Relaxed surfaces of Gd2PdRu (Fm-3m)

Miller indices refer to the conventional cell with roughly a = 6.9 Å. A slab's termination, or an adsorbate's site, needn't be the most stable one. Unless it was free, the lattice is the bulk crystal's, which may come from another functional.

A (110) slab (6 Gd, 3 Pd and 3 Ru atoms, net moment 42.7 μB), relaxed in RPBE:
12
Lattice="4.98 0 0 0 7.0428 0 0 0 20.4" pbc="T T F"
Gd 2.49 1.8 7.686
Gd 2.49 5.243 7.686
Pd 0 0 7.849
Ru 0 3.521 7.935
Ru 2.49 0 10.2
Gd 0 1.783 10.2
Pd 2.49 3.521 10.2
Gd 0 5.26 10.2
Ru 0 3.521 12.465
Pd 0 0 12.551
Gd 2.49 1.8 12.714
Gd 2.49 5.243 12.714

A (110) slab with N added as an adsorbate (6 Gd, 1 N, 3 Pd and 3 Ru atoms, net moment 41.6 μB), relaxed in RPBE with the first 8 atoms held:
13
Lattice="4.98 0 0 0 7.0428 0 0 0 20.4" pbc="T T F"
Gd 2.49 1.8 6.436
Gd 2.49 5.243 6.436
Pd 0 0 6.599
Ru 0 3.521 6.685
Ru 2.49 0 8.95
Gd 0 1.783 8.95
Pd 2.49 3.521 8.95
Gd 0 5.26 8.95
Pd 4.912 0 11.244
Ru 4.615 3.521 11.217
Gd 2.388 1.8 11.72
Gd 2.388 5.242 11.72
N 1.141 3.521 12.324

A (110) slab with N added as an adsorbate (6 Gd, 1 N, 3 Pd and 3 Ru atoms, net moment 41.5 μB), relaxed in RPBE with the first 8 atoms held:
13
Lattice="4.98 0 0 0 7.0428 0 0 0 20.4" pbc="T T F"
Gd 2.49 1.8 6.436
Gd 2.49 5.243 6.436
Pd 0 0 6.599
Ru 0 3.521 6.685
Ru 2.49 0 8.95
Gd 0 1.783 8.95
Pd 2.49 3.521 8.95
Gd 0 5.26 8.95
Pd 0.001 0.242 11.385
Ru 0.001 3.213 11.44
N 0 5.128 11.454
Gd 2.49 5.328 11.464
Gd 2.491 1.862 11.571

A (110) slab (6 Gd, 3 Pd and 3 Ru atoms, net moment 42.7 μB), relaxed in RPBE with the first 8 atoms held:
12
Lattice="4.98 0 0 0 7.0428 0 0 0 20.4" pbc="T T F"
Gd 2.49 1.8 6.436
Gd 2.49 5.243 6.436
Pd 0 0 6.599
Ru 0 3.521 6.685
Ru 2.49 0 8.95
Gd 0 1.783 8.95
Pd 2.49 3.521 8.95
Gd 0 5.26 8.95
Ru 4.716 3.521 11.23
Pd 4.955 0 11.297
Gd 2.509 1.796 11.478
Gd 2.509 5.247 11.478
